Relaxed structures from a DFT study of the etch step (*Si)SiI3 + H(g) → *Si• + SiHI3(g) (H• breaking the last Si-Si back bond) on Si(111), with one H on each top Si atom

They can include metastable forms and reference structures, such as a clean host or a free molecule. Learned potentials proposed many of the starting structures, and made any amorphous part.

A slab (H17I3Si55), relaxed in r2SCAN+rVV10 with the first 27 atoms held:
75
Lattice="11.531 0 0 -5.7655 9.9861 0 0 0 25" pbc="T T F"
H 1.922 1.11 6
H 5.765 1.11 6
H 9.609 1.11 6
H 0 4.438 6
H 3.844 4.438 6
H 7.687 4.438 6
H -1.922 7.767 6
H 1.922 7.767 6
H 5.766 7.767 6
Si 1.922 1.11 7.496
Si 5.765 1.11 7.496
Si 9.609 1.11 7.496
Si 0 4.438 7.496
Si 3.844 4.438 7.496
Si 7.687 4.438 7.496
Si -1.922 7.767 7.496
Si 1.922 7.767 7.496
Si 5.766 7.767 7.496
Si 0 0 8.28
Si 3.844 0 8.28
Si 7.687 0 8.28
Si -1.922 3.329 8.28
Si 1.922 3.329 8.28
Si 5.766 3.329 8.28
Si -3.844 6.657 8.28
Si 0 6.657 8.28
Si 3.844 6.657 8.28
Si 3.844 0.016 10.622
Si 7.692 0.005 10.628
Si 11.524 0.004 10.627
Si 1.924 3.33 10.639
Si 5.765 3.331 10.639
Si 9.609 3.323 10.627
Si 0.012 6.651 10.622
Si 3.843 6.657 10.639
Si 7.675 6.652 10.623
Si 0.001 2.221 11.427
Si 7.687 2.22 11.429
Si 1.932 5.543 11.45
Si -1.922 5.552 11.372
Si -3.84 8.876 11.372
Si -0.002 8.875 11.371
Si 3.844 8.878 11.428
Si 3.845 2.232 11.451
Si 5.756 5.543 11.451
Si -1.921 5.562 13.7
Si -3.833 8.871 13.7
Si -0.01 8.873 13.699
Si 0.001 2.22 13.782
Si 3.845 2.216 13.826
Si 7.689 2.222 13.783
Si 1.918 5.552 13.823
Si 5.771 5.553 13.825
Si 3.842 8.878 13.785
Si 1.915 1.074 14.52
Si 5.777 1.074 14.521
Si 9.611 1.111 14.545
Si -0.036 4.45 14.519
Si 7.725 4.452 14.521
Si -1.92 7.769 14.486
Si 1.893 7.793 14.519
Si 5.794 7.795 14.519
Si 3.845 4.441 14.629
H 1.899 0.948 16.003
H 5.791 0.952 16.004
H 9.613 1.112 16.041
H -0.149 4.502 16.003
H 7.837 4.5 16.006
H -1.917 7.77 15.982
H 1.791 7.861 16.002
H 5.894 7.868 16.003
Si 3.841 4.439 17.019
I 1.884 3.305 17.993
I 5.798 3.31 18
I 3.84 6.7 17.996

A slab (H17I3Si55), relaxed in r2SCAN+rVV10 with the first 27 atoms held:
75
Lattice="11.531 0 0 -5.7655 9.9861 0 0 0 25" pbc="T T F"
H 1.922 1.11 6
H 5.765 1.11 6
H 9.609 1.11 6
H 0 4.438 6
H 3.844 4.438 6
H 7.687 4.438 6
H -1.922 7.767 6
H 1.922 7.767 6
H 5.766 7.767 6
Si 1.922 1.11 7.496
Si 5.765 1.11 7.496
Si 9.609 1.11 7.496
Si 0 4.438 7.496
Si 3.844 4.438 7.496
Si 7.687 4.438 7.496
Si -1.922 7.767 7.496
Si 1.922 7.767 7.496
Si 5.766 7.767 7.496
Si 0 0 8.28
Si 3.844 0 8.28
Si 7.687 0 8.28
Si -1.922 3.329 8.28
Si 1.922 3.329 8.28
Si 5.766 3.329 8.28
Si -3.844 6.657 8.28
Si 0 6.657 8.28
Si 3.844 6.657 8.28
Si 0.002 -0.001 10.618
Si 3.843 0.014 10.631
Si 7.685 0 10.619
Si -1.921 3.332 10.618
Si 1.929 3.333 10.639
Si 5.759 3.335 10.638
Si 0.01 6.652 10.631
Si 3.844 6.651 10.639
Si 7.677 6.653 10.632
Si 0 2.22 11.39
Si 7.689 2.22 11.392
Si -1.921 5.552 11.396
Si -3.84 8.876 11.396
Si -0.003 8.875 11.393
Si 3.844 8.879 11.392
Si 3.844 2.23 11.462
Si 1.931 5.544 11.462
Si 5.758 5.544 11.462
Si -0.005 2.216 13.729
Si 7.696 2.217 13.729
Si -1.921 5.554 13.736
Si -3.839 8.876 13.736
Si -0.003 8.876 13.733
Si 3.844 8.886 13.731
Si 3.845 2.217 13.845
Si 1.92 5.552 13.843
Si 5.77 5.553 13.844
Si 1.892 1.095 14.521
Si 5.8 1.094 14.519
Si 9.612 1.111 14.505
Si -0.028 4.42 14.519
Si 7.718 4.421 14.519
Si -1.92 7.769 14.513
Si 1.924 7.803 14.519
Si 5.765 7.804 14.52
Si 3.845 4.44 14.651
H 1.794 1.046 16.007
H 5.9 1.041 16.004
H 9.612 1.114 16
H -0.121 4.36 16.005
H 7.81 4.36 16.006
H -1.917 7.77 16.009
H 1.927 7.91 16.005
H 5.761 7.915 16.006
Si 3.842 4.44 17.065
I 3.848 2.181 18.049
I 1.886 5.568 18.05
I 5.797 5.572 18.05

A slab (H17I3Si55), relaxed in r2SCAN+rVV10 with the first 27 atoms held:
75
Lattice="11.531 0 0 -5.7655 9.9861 0 0 0 27.5" pbc="T T F"
H 1.922 1.11 6
H 5.765 1.11 6
H 9.609 1.11 6
H 0 4.438 6
H 3.844 4.438 6
H 7.687 4.438 6
H -1.922 7.767 6
H 1.922 7.767 6
H 5.766 7.767 6
Si 1.922 1.11 7.496
Si 5.765 1.11 7.496
Si 9.609 1.11 7.496
Si 0 4.438 7.496
Si 3.844 4.438 7.496
Si 7.687 4.438 7.496
Si -1.922 7.767 7.496
Si 1.922 7.767 7.496
Si 5.766 7.767 7.496
Si 0 0 8.28
Si 3.844 0 8.28
Si 7.687 0 8.28
Si -1.922 3.329 8.28
Si 1.922 3.329 8.28
Si 5.766 3.329 8.28
Si -3.844 6.657 8.28
Si 0 6.657 8.28
Si 3.844 6.657 8.28
Si 3.844 0.015 10.621
Si 7.694 0.003 10.628
Si 11.525 0.002 10.627
Si 1.924 3.328 10.64
Si 5.765 3.33 10.64
Si 9.611 3.322 10.627
Si 0.014 6.65 10.621
Si 7.676 6.65 10.621
Si 3.845 6.656 10.64
Si 0.002 2.22 11.427
Si 7.688 2.219 11.429
Si -1.92 5.551 11.368
Si -3.84 8.874 11.369
Si -0.002 8.874 11.367
Si 3.845 8.876 11.428
Si 3.845 2.229 11.451
Si 1.933 5.542 11.45
Si 5.758 5.541 11.451
Si -1.92 5.559 13.695
Si -3.832 8.869 13.695
Si -0.008 8.87 13.694
Si 0.003 2.218 13.783
Si 3.846 2.212 13.827
Si 7.69 2.218 13.784
Si 1.918 5.55 13.825
Si 5.773 5.551 13.826
Si 3.845 8.875 13.786
Si 1.916 1.069 14.519
Si 5.778 1.069 14.519
Si 9.613 1.108 14.543
Si -0.036 4.448 14.517
Si 7.728 4.45 14.518
Si -1.919 7.767 14.479
Si 1.893 7.793 14.518
Si 5.797 7.793 14.519
Si 3.845 4.438 14.626
H 1.903 0.937 16.002
H 5.792 0.939 16.002
H 9.613 1.109 16.04
H -0.154 4.505 16.001
H 7.846 4.502 16.002
H -1.917 7.767 15.974
H 1.785 7.863 16.001
H 5.904 7.869 16.002
Si 3.842 4.436 17.014
I 1.883 3.3 17.981
I 5.804 3.306 17.983
I 3.84 6.701 17.982

A slab (H18I3Si55, net moment 1 μB), relaxed in r2SCAN+rVV10 with the first 27 atoms held:
76
Lattice="11.531 0 0 -5.7655 9.9861 0 0 0 27.5" pbc="T T F"
H 1.922 1.11 6
H 5.765 1.11 6
H 9.609 1.11 6
H 0 4.438 6
H 3.844 4.438 6
H 7.687 4.438 6
H -1.922 7.767 6
H 1.922 7.767 6
H 5.766 7.767 6
Si 1.922 1.11 7.496
Si 5.765 1.11 7.496
Si 9.609 1.11 7.496
Si 0 4.438 7.496
Si 3.844 4.438 7.496
Si 7.687 4.438 7.496
Si -1.922 7.767 7.496
Si 1.922 7.767 7.496
Si 5.766 7.767 7.496
Si 0 0 8.28
Si 3.844 0 8.28
Si 7.687 0 8.28
Si -1.922 3.329 8.28
Si 1.922 3.329 8.28
Si 5.766 3.329 8.28
Si -3.844 6.657 8.28
Si 0 6.657 8.28
Si 3.844 6.657 8.28
Si 3.844 0.015 10.622
Si 7.693 0.003 10.627
Si 11.525 0.003 10.627
Si 1.924 3.329 10.64
Si 5.765 3.329 10.64
Si 9.609 3.322 10.627
Si 0.013 6.649 10.622
Si 3.844 6.656 10.64
Si 7.675 6.65 10.622
Si 0.001 2.219 11.428
Si 7.688 2.219 11.428
Si -1.921 5.551 11.37
Si -3.84 8.874 11.369
Si -0.003 8.874 11.37
Si 3.844 8.876 11.428
Si 3.845 2.23 11.451
Si 1.932 5.542 11.45
Si 5.757 5.542 11.451
Si -1.921 5.56 13.697
Si -3.832 8.87 13.696
Si -0.01 8.87 13.697
Si 0.001 2.218 13.784
Si 3.845 2.213 13.825
Si 7.689 2.218 13.785
Si 1.917 5.55 13.824
Si 5.771 5.55 13.825
Si 3.844 8.876 13.785
Si 1.915 1.071 14.518
Si 5.776 1.071 14.519
Si 9.611 1.108 14.544
Si -0.036 4.449 14.518
Si 7.726 4.449 14.519
Si -1.92 7.766 14.482
Si 1.893 7.792 14.518
Si 5.795 7.792 14.518
Si 3.845 4.438 14.628
H 1.901 0.942 16.001
H 5.789 0.943 16.002
H 9.612 1.109 16.041
H -0.152 4.503 16.001
H 7.843 4.502 16.003
H -1.92 7.767 15.977
H 1.787 7.865 16.001
H 5.901 7.866 16.001
Si 3.845 4.438 17.016
I 1.886 3.304 17.985
I 5.806 3.307 17.985
I 3.843 6.703 17.982
H 3.853 4.342 20.223
